Relaxed crystal structures

ZrMoC2 (R-3m), relaxed in r2SCAN:
{"group": "R-3m", "cell": {"a": 3.189, "c": 15.683}, "sites": [["Zr", "3a", 0, 0, 0], ["Mo", "3b", 0, 0, 0.5], ["C", "6c", 0, 0, 0.2449]]}

Ti2CH (R-3m), relaxed in PBE:
{"group": "R-3m", "cell": {"a": 3.101, "c": 14.407}, "sites": [["Ti", "6c", 0, 0, 0.2563], ["C", "3a", 0, 0, 0], ["H", "3b", 0, 0, 0.5]]}
